Relaxed crystal structures

LiBiO3 (Pccn), relaxed in r2SCAN:
{"group": "Pccn", "cell": {"a": 4.935, "b": 8.858, "c": 10.748}, "sites": [["Li", "8e", -0.0009, 0.2113, 0.0953], ["Bi", "8e", 0.0039, 0.5859, 0.1367], ["O", "4c", 0.25, 0.25, 0.4483], ["O", "4d", 0.25, 0.75, 0.2205], ["O", "8e", 0.1917, 0.5942, 0.958], ["O", "8e", 0.2213, 0.0825, 0.1998]]}

Bi4Ge3O12 (I-43d), relaxed in r2SCAN:
{"group": "I-43d", "cell": {"a": 10.543}, "sites": [["Bi", "16c", 0.0865, 0.0865, 0.0865], ["Ge", "12a", 0.375, 0, 0.25], ["O", "48e", 0.0383, 0.1237, 0.6804]]}
